Relaxed structures: P4/mmm CoPt(101) on I4/mcm W5Si3(101)

4 cells of CoPt(101) on 1 of W5Si3(101), with [12-1] along [1-1-1]; the film is strained by +4.9% and +0.9% in the plane and −3.2% along its normal. The learned potential PET-MAD placed the film on the substrate, for up to three pairs of terminations. DFT then relaxed up to 6 Å on each side of the interface, with the rest of the substrate held and the rest of the film rigid, and the same atoms of each slab alone.

The interface (24 Co, 24 Pt, 18 Si and 30 W atoms), relaxed in r2SCAN+rVV10:
96
Lattice="7.2181 0 0 0.8402 7.169 0 0 0 38.4" pbc="T T F"
W 6.858 3.23 7.218
Si 3.027 0.553 7.412
Si 4.474 4.111 7.389
W 0.497 0.773 7.557
Si 1.091 5.264 7.737
W 5.949 6.189 7.716
W 2.231 2.974 7.988
W 5.058 1.725 8.409
W 3.244 5.76 8.99
Si 7.347 2.296 9.589
W 6.099 4.461 9.676
W 7.815 6.931 9.741
Si 3.798 3.392 9.849
W 2.405 1.169 9.985
Si 5.229 6.816 10.19
W 1.455 4.172 10.601
W 5.268 1.801 11.228
Si 2.328 6.331 11.601
W 4.314 4.814 11.881
Si 2.945 2.627 12.016
W 6.986 6.2 11.983
W 0.613 1.516 12.112
Si 6.55 3.673 12.356
W 3.464 0.211 12.76
W 1.577 4.274 13.422
Si 5.71 0.812 13.826
W 4.421 3.001 14.08
Si 2.111 1.855 14.192
W 6.131 5.442 14.219
W 1.634 6.822 14.236
Si 3.568 5.332 14.589
W 6.993 2.68 14.906
W 3.611 0.312 15.651
Si 0.575 4.783 16.086
W 2.601 3.309 16.218
W 6.235 0.042 16.346
Si 1.252 1.101 16.356
W 5.222 4.794 16.512
Si 4.912 2.263 16.558
W 2.584 5.892 17.147
W 7.132 2.693 17.829
W 2.644 1.51 18.36
W 6.886 5.465 18.537
W 5.279 0.949 18.692
W 4.438 3.689 18.707
Si 0.472 0.262 18.838
Si 1.906 3.956 18.815
Si 4.472 6.259 18.788
Pt 2.564 5.888 20.497
Co 1.091 1.565 20.684
Pt 0.499 4.126 20.72
Co 5.2 5.112 20.722
Pt 3.68 0.584 20.798
Pt 5.715 2.427 20.753
Co 3.032 3.191 20.753
Co 7.103 6.91 20.765
Pt 4.594 3.631 22.845
Co 2.021 4.523 22.801
Co 3.983 6.264 22.832
Pt 1.465 7.158 22.77
Co 5.201 0.96 22.888
Pt 2.586 1.814 22.878
Co 7.205 2.717 22.888
Pt 6.644 5.401 22.855
Co 2.105 0.323 24.953
Pt 6.752 1.197 24.952
Co 4.121 2.14 24.956
Pt 1.506 3.04 24.962
Co 6.116 3.93 24.958
Pt 3.519 4.819 24.959
Co 0.939 5.732 24.959
Pt 5.536 6.614 24.952
Pt 3.638 0.64 27.08
Co 1.036 1.536 27.08
Pt 5.652 2.432 27.08
Co 3.051 3.329 27.08
Pt 7.667 4.225 27.08
Co 5.065 5.121 27.08
Pt 2.463 6.017 27.08
Co 7.08 6.913 27.08
Pt 0.535 0.071 29.179
Co 5.151 0.968 29.179
Pt 2.549 1.864 29.179
Co 7.166 2.76 29.179
Pt 4.564 3.656 29.179
Co 1.962 4.552 29.179
Pt 6.578 5.448 29.179
Co 3.977 6.344 29.179
Co 2.048 0.399 31.278
Pt 6.664 1.295 31.278
Co 4.062 2.191 31.278
Pt 1.461 3.087 31.278
Co 6.077 3.984 31.278
Pt 3.475 4.88 31.278
Co 0.873 5.776 31.278
Pt 5.49 6.672 31.278

The strained slab of P4/mmm CoPt(101) alone (24 Co and 24 Pt atoms), relaxed in r2SCAN+rVV10:
48
Lattice="7.2181 0 0 0.8402 7.169 0 0 0 24" pbc="T T F"
Pt 3.711 0.584 6.699
Pt 5.726 2.377 6.699
Pt 0.522 4.169 6.699
Pt 2.537 5.961 6.699
Co 0.997 1.563 6.782
Co 3.012 3.355 6.782
Co 5.027 5.147 6.782
Co 7.041 6.94 6.782
Pt 0.571 0.054 8.808
Co 5.162 0.982 8.811
Pt 2.586 1.846 8.808
Co 7.177 2.774 8.811
Pt 4.6 3.638 8.808
Co 1.973 4.567 8.811
Pt 6.615 5.43 8.808
Co 3.988 6.359 8.811
Co 2.104 0.359 10.925
Pt 6.711 1.246 10.93
Co 4.118 2.151 10.925
Pt 1.508 3.038 10.93
Co 6.133 3.943 10.925
Pt 3.522 4.83 10.93
Co 0.929 5.736 10.925
Pt 5.537 6.622 10.93
Pt 3.603 0.687 13.049
Co 1.001 1.583 13.049
Pt 5.617 2.479 13.049
Co 3.016 3.375 13.049
Pt 7.632 4.271 13.049
Co 5.03 5.168 13.049
Pt 2.428 6.064 13.049
Co 7.045 6.96 13.049
Pt 0.5 0.118 15.148
Co 5.116 1.014 15.148
Pt 2.514 1.911 15.148
Co 7.13 2.807 15.148
Pt 4.529 3.703 15.148
Co 1.927 4.599 15.148
Pt 6.543 5.495 15.148
Co 3.942 6.391 15.148
Co 2.013 0.446 17.247
Pt 6.629 1.342 17.247
Co 4.027 2.238 17.247
Pt 1.425 3.134 17.247
Co 6.042 4.03 17.247
Pt 3.44 4.926 17.247
Co 0.838 5.823 17.247
Pt 5.455 6.719 17.247

The interface (24 Co, 24 Pt, 18 Si and 30 W atoms), relaxed in r2SCAN+rVV10:
96
Lattice="7.2181 0 0 0.8402 7.169 0 0 0 38.4" pbc="T T F"
W 3.081 5.732 7.011
Si 3.139 0.839 7.485
W 6.935 3.111 7.529
Si 4.581 3.942 7.782
W 0.652 0.61 7.924
W 5.751 6.215 8.04
Si 0.871 5.255 8.204
W 2.203 3.08 8.311
W 5.118 1.664 8.828
W 3.202 5.76 9.475
Si 7.371 2.312 9.912
W 6.076 4.485 10.05
Si 3.785 3.366 10.219
W 7.827 6.947 10.152
W 2.396 1.173 10.362
Si 5.232 6.829 10.576
W 1.445 4.167 10.995
W 5.266 1.805 11.639
Si 2.301 6.323 12.049
W 4.305 4.8 12.273
Si 2.941 2.616 12.389
W 6.97 6.201 12.389
W 0.613 1.516 12.504
Si 6.55 3.673 12.749
W 3.464 0.211 13.153
W 1.577 4.274 13.815
Si 5.713 0.822 14.213
W 4.446 2.979 14.488
Si 2.107 1.865 14.578
W 6.114 5.466 14.606
W 1.597 6.846 14.68
Si 3.564 5.356 14.942
W 7.002 2.699 15.29
W 3.614 0.359 16.037
Si 0.649 4.835 16.401
W 2.646 3.325 16.601
W 6.152 0.062 16.843
Si 1.216 1.14 16.769
W 5.243 4.743 16.835
Si 4.88 2.186 17.198
W 2.657 5.97 17.524
W 7.114 2.781 18.196
W 2.687 1.599 18.717
Si 4.842 6.53 18.759
W 7.087 5.477 18.858
Si 0.292 0.451 19.106
W 4.503 3.818 19.072
Si 1.985 4.016 19.091
Pt 2.597 5.925 20.571
Pt 5.834 2.26 20.81
Pt 3.843 0.506 20.872
Co 1.181 1.505 20.942
Co 3.104 3.108 20.991
Pt 0.556 4.028 20.975
Co 5.313 5.161 20.971
Co 7.179 6.861 21.039
Co 5.317 0.845 23.03
Pt 4.751 3.51 22.969
Co 2.157 4.438 22.984
Co 4.116 6.176 22.962
Pt 1.627 7.032 22.962
Pt 2.758 1.671 23.056
Co 7.302 2.574 23.061
Pt 6.787 5.3 23.076
Pt 6.887 1.095 25.125
Co 4.254 2.062 25.146
Pt 1.647 2.933 25.122
Co 6.242 3.829 25.142
Pt 3.676 4.71 25.11
Co 1.079 5.631 25.148
Pt 5.66 6.535 25.121
Co 2.231 0.235 25.156
Pt 3.778 0.532 27.253
Co 1.176 1.428 27.253
Pt 5.793 2.324 27.253
Co 3.191 3.22 27.253
Pt 0.589 4.116 27.253
Co 5.205 5.012 27.253
Pt 2.604 5.908 27.253
Co 7.22 6.805 27.253
Co 5.291 0.859 29.352
Pt 2.689 1.755 29.352
Co 7.306 2.651 29.352
Pt 4.704 3.548 29.352
Co 2.102 4.444 29.352
Pt 6.719 5.34 29.352
Co 4.117 6.236 29.352
Pt 1.515 7.132 29.352
Co 2.188 0.291 31.451
Pt 6.804 1.187 31.451
Co 4.203 2.083 31.451
Pt 1.601 2.979 31.451
Co 6.217 3.875 31.451
Pt 3.615 4.771 31.451
Co 1.014 5.667 31.451
Pt 5.63 6.563 31.451

The interface (24 Co, 24 Pt, 18 Si and 30 W atoms), relaxed in r2SCAN+rVV10:
96
Lattice="7.2181 0 0 0.8402 7.169 0 0 0 38.4" pbc="T T F"
Si 3.078 0.499 7.012
Si 4.639 4.054 7.202
W 0.588 0.555 7.322
W 5.978 6.251 7.424
Si 0.989 5.045 7.592
W 2.308 2.836 7.654
W 5.044 1.658 8.157
W 3.222 5.75 8.64
Si 7.35 2.299 9.09
W 6.102 4.467 9.408
Si 3.804 3.4 9.512
W 7.861 6.914 9.477
W 2.43 1.165 9.661
Si 5.218 6.803 9.859
W 1.445 4.147 10.244
W 5.262 1.792 10.898
Si 2.323 6.306 11.318
W 4.307 4.805 11.561
Si 2.943 2.622 11.689
W 6.973 6.207 11.68
W 0.613 1.514 11.765
Si 6.55 3.673 12.036
W 3.464 0.211 12.44
W 1.577 4.274 13.102
Si 5.71 0.812 13.506
W 4.428 2.969 13.75
Si 2.1 1.869 13.866
W 6.13 5.453 13.866
W 1.596 6.861 13.979
Si 3.579 5.342 14.236
W 6.988 2.697 14.56
W 3.625 0.334 15.314
Si 0.635 4.856 15.704
W 2.642 3.347 15.896
W 6.186 0.067 16.145
Si 1.276 1.157 16.072
W 5.281 4.738 16.161
Si 4.864 2.232 16.403
W 2.667 5.927 16.769
W 7.146 2.865 17.41
Si 4.878 6.452 18.046
W 2.84 1.49 18.095
W 7.211 5.51 18.331
Si 0.533 0.534 18.388
Si 1.924 3.891 18.451
W 4.476 3.882 18.505
W 5.434 1.299 18.748
W 2.787 5.99 19.582
Co 6.526 3.502 20.133
Pt 5.793 6.611 20.577
Pt 1.951 3.04 20.67
Pt 7.27 0.984 20.789
Co 4.446 2.032 20.828
Co 0.742 5.416 20.877
Co 2.607 0.673 20.976
Pt 4.302 4.479 21.084
Pt 2.762 6.049 22.693
Pt 6.032 2.431 22.8
Co 7.412 6.859 22.914
Pt 4.104 0.53 22.962
Co 1.397 1.558 22.954
Co 3.324 3.255 23.023
Pt 0.888 4.102 22.951
Co 5.55 5.208 23.057
Co 5.604 0.973 25.046
Pt 4.989 3.587 25.008
Co 2.4 4.54 25.02
Co 4.338 6.245 25.02
Pt 1.805 7.164 25
Pt 2.988 1.762 25.058
Co 0.33 2.685 25.058
Pt 7.052 5.351 25.07
Co 2.501 0.302 27.158
Pt 7.118 1.198 27.158
Co 4.516 2.094 27.158
Pt 1.914 2.99 27.158
Co 6.53 3.886 27.158
Pt 3.929 4.782 27.158
Co 1.327 5.679 27.158
Pt 5.943 6.575 27.158
Pt 4.014 0.629 29.257
Co 1.413 1.525 29.257
Pt 6.029 2.422 29.257
Co 3.427 3.318 29.257
Pt 0.826 4.214 29.257
Co 5.442 5.11 29.257
Pt 2.84 6.006 29.257
Co 7.456 6.902 29.257
Pt 0.911 0.061 31.355
Co 5.527 0.957 31.355
Pt 2.926 1.853 31.355
Co 0.324 2.749 31.355
Pt 4.94 3.645 31.355
Co 2.339 4.542 31.355
Pt 6.955 5.438 31.355
Co 4.353 6.334 31.355
